Relaxed structures: Eu on InAs(110)

The contact is strained to fit the semiconductor's face, in one or more orientations, and the learned potential PET-MAD chose the terminations. DFT then relaxed each cell, with the semiconductor's middle held.

A periodic cell with two interfaces (As43Eu24In37), relaxed in r2SCAN:
104
Lattice="0 6.1079 0 -12.9569 0 0 -0.1107 2.1887 38.8558" pbc="T T T"
As -10.797 1.527 1.08
As -6.478 1.527 1.08
As -2.159 1.527 1.08
In -12.957 6.108 1.08
In -8.638 6.108 1.08
In -4.319 6.108 1.08
In -10.797 3.054 3.239
In -6.478 3.054 3.239
In -2.159 3.054 3.239
As -12.957 4.581 3.239
As -8.638 4.581 3.239
As -4.319 4.581 3.239
As -10.797 1.527 5.399
As -6.478 1.527 5.399
As -2.159 1.527 5.399
In -12.957 6.108 5.399
In -8.638 6.108 5.399
In -4.319 6.108 5.399
As -4.273 4.499 7.419
In -6.48 3.058 7.526
In -2.134 2.93 7.649
In -10.883 3.046 7.619
As -8.666 4.582 7.615
As -0.061 4.629 7.639
As -6.313 1.51 9.67
In -4.234 5.881 9.653
In -8.653 6.118 9.777
As -10.782 1.64 9.911
As -2.26 1.587 9.957
In -12.792 5.698 10.123
In -4.427 3.199 10.828
In -11.222 3.444 11.895
Eu -7.756 2.332 12.215
As -8.705 5.197 12.296
Eu -1.729 2.746 12.918
Eu -11.578 6.328 13.1
As -1.61 5.816 13.198
Eu -4.619 5.681 13.292
As -4.895 2.616 13.386
Eu -8.275 5.816 15.176
Eu -11.182 2.978 15.741
Eu -1.329 5.909 16.086
Eu -4.251 2.578 16.234
As -11.184 6.016 16.201
As -1.229 2.886 16.91
In -5.456 5.65 16.945
As -9.772 3.05 18.441
Eu -9.071 6.098 18.662
Eu -6.937 3.286 18.78
Eu -12.081 1.354 18.883
Eu -12.416 4.438 18.958
In -2.288 1.252 19.052
Eu -3.096 4.311 19.341
Eu -5.337 6.854 19.897
As -0.838 2.853 21.176
As -10.654 5.893 21.259
Eu -10.16 2.82 21.595
As -7.026 2.573 21.768
Eu -0.922 5.909 21.927
As -4.029 5.61 22.212
Eu -7.253 5.647 22.271
Eu -3.98 2.614 22.406
Eu -0.522 2.785 24.327
Eu -10.582 5.79 24.36
As -10.393 2.74 24.609
Eu -7.408 3.062 24.778
As -0.58 5.923 24.852
As -3.689 2.63 25.347
Eu -3.6 5.653 25.267
In -7.586 6.244 26.268
In -12.96 4.463 27.038
In -5.619 2.239 27.285
Eu -10.742 2.095 27.531
Eu -2.16 2.176 27.908
In -6.45 4.853 28.855
In -10.822 5.095 29.026
In -2.131 5.204 29.03
As -8.612 6.621 28.98
As -4.448 6.733 29.135
As -12.893 6.864 29.21
In -8.646 2.084 31.207
In -4.433 2.173 31.311
As -10.797 3.689 31.293
As -6.564 3.714 31.269
As -2.255 3.719 31.262
In -12.998 2.243 31.36
In -10.908 5.243 33.457
In -6.589 5.243 33.457
In -2.27 5.243 33.457
As -8.749 6.77 33.457
As -4.43 6.77 33.457
As -0.111 6.77 33.457
In -8.749 2.189 35.617
In -4.43 2.189 35.617
In -0.111 2.189 35.617
As -10.908 3.716 35.617
As -6.589 3.716 35.617
As -2.27 3.716 35.617
In -10.908 5.243 37.776
In -6.589 5.243 37.776
In -2.27 5.243 37.776
As -8.749 6.77 37.776
As -4.43 6.77 37.776
As -0.111 6.77 37.776

A periodic cell with two interfaces (As25Eu22In22), relaxed in r2SCAN:
69
Lattice="4.319 6.1079 0 -4.319 6.1079 0 -3.6998 0.1917 41.4465" pbc="T T T"
In -4.319 6.108 1.08
In 0 6.108 1.08
As -2.16 7.635 1.08
As 2.16 7.635 1.08
In -2.16 3.054 3.239
As 0 4.581 3.239
In -2.16 9.162 3.239
As 0 10.689 3.239
In -4.319 6.108 5.399
In 0 6.108 5.399
As -2.16 7.635 5.399
As 2.16 7.635 5.399
As -0.012 4.589 7.539
In -2.088 9.145 7.55
In -2.164 3.037 7.652
As -0.02 10.885 7.751
Eu 1.753 6.105 9.303
In -2.094 7.933 10.169
In -0.646 2.449 10.304
As -0.934 5.24 10.528
Eu -3.641 3.988 10.644
As 1.902 7.416 12.244
As -1.879 5.476 12.918
In -0.911 8.106 12.887
Eu 0.999 4.586 12.958
Eu -4.208 7.032 13.972
Eu -2.677 3.185 14.653
Eu -0.914 6.439 15.825
As 0.122 3.458 15.917
As -3.704 5.319 16.394
Eu -2.011 10.8 17.575
Eu -3.793 7.55 18.265
Eu -1.916 3.985 18.363
Eu -0.296 7.495 19.91
Eu -2.898 10.265 21.543
Eu -1.29 1.592 21.741
Eu -2.882 5.005 21.91
Eu -0.014 7.187 23.803
Eu -5.508 5.411 24.994
Eu -3.086 8.181 24.994
Eu -2.073 3.425 25.51
As 0.347 4.964 25.722
As -0.53 9.061 26.474
As -5.027 7.34 27.176
Eu 0.496 6.828 28.043
Eu -3.042 9.462 28.181
Eu -3.756 5.05 28.683
In -1.336 2.118 29.713
In -2.779 7.643 30.806
In -2.301 11.509 30.871
Eu -4.015 2.334 31.671
As -3.98 5.24 31.696
Eu -1.042 4.504 31.911
As -5.864 8.154 33.748
In 0.946 6.19 33.835
As -1.544 7.757 33.788
In -3.829 6.468 34.038
In -1.54 3.246 36.048
As -3.7 4.773 36.048
In -1.54 9.354 36.048
As -3.7 10.881 36.048
In -3.7 6.3 38.207
In 0.619 6.3 38.207
As -5.859 7.827 38.207
As -1.54 7.827 38.207
In -1.54 3.246 40.367
As -3.7 4.773 40.367
In -1.54 9.354 40.367
As -3.7 10.881 40.367
